Relaxed structures: I4/mcm TiSb2(110) on I4/mmm NbGa3(112)

2 cells of TiSb2(110) on 2 of NbGa3(112), with [1-1-1] along [1-10]; the film is strained by +4.2% and −4.2% in the plane and +0.4% along its normal. The learned potential PET-MAD placed the film on the substrate, for up to three pairs of terminations. DFT then relaxed up to 6 Å on each side of the interface, with the rest of the substrate held and the rest of the film rigid, and the same atoms of each slab alone.

The interface (36 Ga, 12 Nb, 24 Sb and 12 Ti atoms), relaxed in r2SCAN+rVV10:
84
Lattice="0 5.3442 0 -10.2017 0 0 0 0 40.32" pbc="T T F"
Ga -6.988 5.339 6.965
Ga -1.887 5.339 6.965
Ga -9.544 1.387 7.319
Ga -4.443 1.387 7.319
Ga -9.546 3.962 7.325
Ga -4.445 3.962 7.325
Nb -6.966 2.669 7.488
Nb -1.865 2.669 7.488
Ga -8.13 1.311 9.601
Ga -3.029 1.311 9.601
Ga -5.509 2.669 9.637
Ga -0.408 2.669 9.637
Ga -8.128 4.025 9.603
Ga -3.027 4.025 9.603
Nb -5.602 5.342 9.624
Nb -0.501 5.342 9.624
Ga -9.3 0 11.914
Ga -4.199 0 11.914
Ga -6.75 1.336 11.914
Ga -1.649 1.336 11.914
Nb -9.3 2.672 11.914
Nb -4.199 2.672 11.914
Ga -6.75 4.008 11.914
Ga -1.649 4.008 11.914
Nb -2.807 0.002 14.18
Ga -5.371 1.329 14.173
Ga -0.245 1.332 14.217
Ga -7.898 2.664 14.208
Ga -2.796 2.675 14.213
Ga -5.347 4.01 14.217
Ga -0.267 4.006 14.171
Nb -7.903 5.337 14.174
Ga -4.003 1.326 16.404
Ga -9.107 4.016 16.403
Ga -6.606 0.006 16.517
Ga -9.047 1.36 16.54
Nb -6.508 2.668 16.494
Nb -1.401 2.665 16.491
Ga -3.941 3.987 16.53
Ga -1.471 5.328 16.496
Ga -2.649 1.318 18.626
Ga -7.771 4.021 18.646
Nb -0.036 0.014 18.668
Nb -5.117 5.321 18.656
Ga -5.096 2.583 18.877
Ga -10.12 2.757 18.971
Ga -2.532 4.02 18.992
Ga -7.664 1.327 19.065
Sb -1.129 1.302 20.907
Sb -6.235 4.073 20.909
Ti -3.699 2.694 21.308
Ti -8.754 5.325 21.491
Ti -6.25 1.368 21.601
Ti -1.096 3.98 21.584
Sb -3.688 0.012 22.336
Sb -8.79 2.65 22.442
Sb -0.368 0.073 23.968
Sb -1.922 2.563 23.96
Sb -5.454 2.776 23.979
Sb -7.001 5.25 23.975
Sb -3.669 0.001 25.343
Sb -8.791 2.664 25.38
Ti -6.237 1.331 26.343
Ti -3.685 2.666 26.271
Ti -1.136 4.003 26.343
Ti -8.786 5.338 26.271
Sb -1.134 1.329 27.243
Sb -6.235 4.002 27.243
Sb -4.437 1.238 28.68
Sb -8.032 1.419 28.678
Sb -9.538 3.91 28.68
Sb -2.931 4.091 28.678
Sb -1.133 1.332 30.164
Sb -6.234 4.004 30.164
Ti -6.236 1.33 30.972
Ti -1.135 4.002 30.972
Ti -8.789 0.001 31.055
Ti -3.688 2.673 31.055
Sb -3.661 0.002 32.09
Sb -8.761 2.674 32.09
Sb -0.351 0.041 33.385
Sb -1.922 2.63 33.383
Sb -5.452 2.713 33.385
Sb -7.023 5.302 33.383

The strained slab of I4/mcm TiSb2(110) alone (24 Sb and 12 Ti atoms), relaxed in r2SCAN+rVV10:
36
Lattice="0 5.3442 0 -10.2017 0 0 0 0 25.92" pbc="T T F"
Sb -1.096 1.324 6.495
Sb -6.199 3.996 6.495
Ti -6.199 1.324 7.538
Ti -1.099 3.995 7.538
Ti -3.649 2.659 7.746
Ti -8.75 5.331 7.748
Sb -8.75 2.659 7.766
Sb -3.649 5.331 7.76
Sb -0.378 0.081 9.922
Sb -1.821 2.567 9.922
Sb -5.477 2.754 9.922
Sb -6.921 5.239 9.922
Sb -8.753 2.659 11.417
Sb -3.651 5.331 11.418
Ti -3.65 2.66 12.226
Ti -8.751 5.332 12.226
Ti -6.202 1.325 12.299
Ti -1.101 3.997 12.299
Sb -1.098 1.323 13.199
Sb -6.199 3.995 13.199
Sb -4.402 1.231 14.635
Sb -7.997 1.413 14.634
Sb -9.502 3.904 14.635
Sb -2.896 4.085 14.634
Sb -1.097 1.326 16.12
Sb -6.198 3.998 16.12
Ti -6.201 1.324 16.927
Ti -1.1 3.996 16.927
Ti -3.652 2.667 17.011
Ti -8.753 5.339 17.011
Sb -8.726 2.668 18.046
Sb -3.625 5.34 18.046
Sb -0.316 0.035 19.341
Sb -1.887 2.624 19.338
Sb -5.417 2.707 19.341
Sb -6.988 5.296 19.338

The interface (36 Ga, 12 Nb, 24 Sb and 12 Ti atoms), relaxed in r2SCAN+rVV10:
84
Lattice="0 5.3442 0 -10.2017 0 0 0 0 40.32" pbc="T T F"
Ga -6.988 5.339 6.743
Ga -1.887 5.339 6.743
Ga -9.544 1.387 7.097
Ga -4.443 1.387 7.097
Ga -9.546 3.962 7.103
Ga -4.445 3.962 7.103
Nb -6.966 2.669 7.267
Nb -1.865 2.669 7.267
Ga -8.13 1.311 9.379
Ga -3.029 1.311 9.379
Ga -5.509 2.669 9.415
Ga -0.408 2.669 9.415
Ga -8.128 4.025 9.382
Ga -3.027 4.025 9.382
Nb -5.602 5.342 9.402
Nb -0.501 5.342 9.402
Ga -9.3 0 11.692
Ga -4.199 0 11.692
Ga -6.75 1.336 11.692
Ga -1.649 1.336 11.692
Nb -9.3 2.672 11.692
Nb -4.199 2.672 11.692
Ga -6.75 4.008 11.692
Ga -1.649 4.008 11.692
Nb -2.814 0.004 13.951
Ga -5.37 1.339 13.961
Ga -0.242 1.33 13.998
Ga -7.885 2.667 13.982
Ga -2.785 2.675 13.972
Ga -5.349 4.014 13.994
Ga -0.26 4.005 13.964
Nb -7.914 5.337 13.955
Ga -3.978 1.353 16.185
Ga -9.082 3.983 16.212
Ga -6.597 0.043 16.277
Ga -9.057 1.31 16.294
Nb -1.41 2.636 16.264
Nb -6.521 2.698 16.287
Ga -3.943 4.053 16.26
Ga -1.485 5.289 16.274
Ga -2.579 1.268 18.431
Ga -4.811 2.757 18.444
Nb -5.174 0.068 18.466
Ga -7.681 4.061 18.466
Nb -0.075 5.285 18.476
Ga -10.052 2.613 18.564
Ga -7.662 1.297 18.991
Ga -2.562 4.079 19.121
Sb -1.102 1.357 20.895
Sb -6.073 3.96 20.923
Sb -4.714 1.361 20.997
Sb -9.699 4.234 21.007
Sb -7.859 1.352 22.081
Sb -2.814 4.013 22.081
Ti -2.841 1.331 23.162
Ti -0.26 2.697 23.202
Ti -7.905 4.054 23.168
Ti -5.395 0.009 23.313
Sb -0.287 0.019 24.104
Sb -5.373 2.685 24.129
Sb -7.206 0.113 25.571
Sb -8.67 2.602 25.561
Sb -2.078 2.779 25.553
Sb -3.545 5.269 25.569
Sb -0.272 0.019 26.998
Sb -5.373 2.692 26.998
Ti -5.373 0.021 27.897
Ti -0.272 2.693 27.897
Ti -2.824 1.358 27.97
Ti -7.924 4.03 27.97
Sb -7.918 1.358 28.876
Sb -2.817 4.03 28.876
Sb -1.003 1.258 30.269
Sb -4.639 1.463 30.265
Sb -6.104 3.93 30.269
Sb -9.739 4.135 30.265
Sb -7.917 1.364 32.076
Sb -2.816 4.036 32.076
Ti -2.826 1.363 32.49
Ti -7.927 4.035 32.49
Ti -5.371 0.026 32.603
Ti -0.271 2.698 32.603
Sb -0.267 0.025 33.615
Sb -5.368 2.697 33.615

The strained slab of I4/mcm TiSb2(110) alone (24 Sb and 12 Ti atoms), relaxed in r2SCAN+rVV10:
36
Lattice="0 5.3442 0 -10.2017 0 0 0 0 25.92" pbc="T T F"
Sb -1.102 1.323 6.557
Sb -4.619 1.363 6.56
Sb -9.716 4.037 6.561
Sb -6.204 3.993 6.557
Sb -7.913 1.356 7.957
Sb -2.813 4.027 7.957
Ti -2.846 1.354 8.922
Ti -7.946 4.026 8.923
Ti -5.392 0.006 8.991
Ti -0.29 2.679 8.991
Sb -0.295 0.008 9.774
Sb -5.396 2.679 9.775
Sb -7.204 0.104 11.308
Sb -8.684 2.584 11.306
Sb -2.103 2.777 11.308
Sb -3.584 5.256 11.306
Sb -0.294 0.005 12.719
Sb -5.395 2.677 12.719
Ti -5.394 0.006 13.619
Ti -0.293 2.678 13.619
Ti -2.845 1.343 13.691
Ti -7.946 4.015 13.691
Sb -7.94 1.343 14.598
Sb -2.839 4.015 14.598
Sb -1.025 1.243 15.991
Sb -4.66 1.448 15.986
Sb -6.125 3.915 15.991
Sb -9.761 4.12 15.986
Sb -7.939 1.349 17.797
Sb -2.838 4.021 17.797
Ti -2.848 1.348 18.212
Ti -7.948 4.02 18.212
Ti -5.393 0.011 18.325
Ti -0.292 2.683 18.325
Sb -0.289 0.01 19.337
Sb -5.39 2.682 19.337
